Relaxed point defects in Co2Al5 (P63/mmc)

Each is one defect in a periodic cell, named by the atoms that it adds and removes. Nearby atoms may have rearranged, and its site needn't be the most stable one. Unless it was free, the lattice is the bulk crystal's, which may come from another functional.

One interstitial Ne atom (Al60Co24Ne), relaxed in r2SCAN with the lattice free:
85
Lattice="3.8289 -6.6313 -7.5336 -7.6569 0.0002 -7.5334 3.8285 6.6311 -7.5336" pbc="T T T"
Al 0.045 -0.018 -18.84
Al -2.092 1.213 -18.223
Al -2.268 -3.109 -16.958
Co -1.435 -0.862 -16.937
Co 1.471 -0.848 -16.95
Al 3.836 -0.409 -16.917
Co 0.033 1.677 -16.939
Al -1.552 3.516 -16.937
Al -0.009 -2.584 -15.528
Al -2.249 1.279 -15.485
Al 2.232 1.282 -15.479
Al -0.001 -0.008 -15.06
Al -3.743 -4.072 -14.623
Al -2.215 -1.292 -14.604
Al 2.185 -1.346 -14.623
Al 5.486 -1.338 -14.62
Al -0.062 2.557 -14.62
Al -1.591 5.354 -14.604
Al 3.833 0.203 -13.332
Al 2.099 3.217 -13.331
Co -2.348 -5.786 -13.178
Al -1.534 -3.527 -13.16
Al 1.551 -3.532 -13.161
Co -3.806 -2.203 -13.186
Co 3.834 -2.226 -13.186
Co 0.003 -1.698 -13.178
Al -3.818 0.415 -13.156
Co -1.461 0.84 -13.178
Co 1.421 0.815 -13.178
Co 6.253 0.817 -13.178
Al -2.268 3.112 -13.156
Co -0.006 4.431 -13.185
Co -3.814 4.94 -13.178
Ne 3.839 2.211 -12.23
Al -3.827 -4.081 -11.769
Al -5.452 -1.284 -11.773
Al 2.218 -1.27 -11.769
Al 5.453 -1.261 -11.773
Al 0.02 2.547 -11.772
Al 1.63 5.353 -11.769
Al 3.828 -4.045 -11.742
Al -2.228 -1.299 -11.742
Al -1.578 5.346 -11.742
Al -0.027 -0.022 -11.307
Al -1.591 -5.341 -10.816
Al 1.604 -5.343 -10.816
Al 0.009 -2.576 -10.816
Al -5.423 1.286 -10.838
Al -2.22 1.286 -10.838
Al -3.822 4.06 -10.838
Al 2.108 1.213 -10.692
Al 3.834 4.206 -10.691
Co 3.839 -4.939 -9.416
Co 0.007 -4.42 -9.388
Al -2.262 -3.11 -9.384
Al 2.277 -3.11 -9.384
Co 1.446 -0.859 -9.406
Co -6.181 -0.817 -9.403
Co -1.459 -0.843 -9.416
Al -3.819 -0.415 -9.424
Al 3.832 -0.407 -9.404
Co -0.018 1.681 -9.403
Co -3.821 2.211 -9.424
Co 3.836 2.211 -9.396
Al -1.548 3.526 -9.424
Al 1.57 3.524 -9.404
Co 2.371 5.816 -9.406
Al -5.403 1.278 -7.994
Al -2.222 1.307 -7.994
Al 2.242 1.316 -7.952
Al 3.857 4.038 -7.952
Al 1.614 -5.345 -7.946
Al 0.005 -2.566 -7.946
Al -7.639 -0.002 -7.526
Al 0.004 0.012 -7.526
Al -2.248 -1.212 -7.089
Al 2.256 -1.216 -7.087
Al -0.001 2.571 -7.07
Al 1.747 -3.419 -5.8
Co 0.005 -1.631 -5.645
Al -3.824 0.43 -5.627
Co -1.461 0.854 -5.644
Co 1.469 0.853 -5.644
Al 2.279 3.106 -5.622
Al 0.004 0.042 -3.773
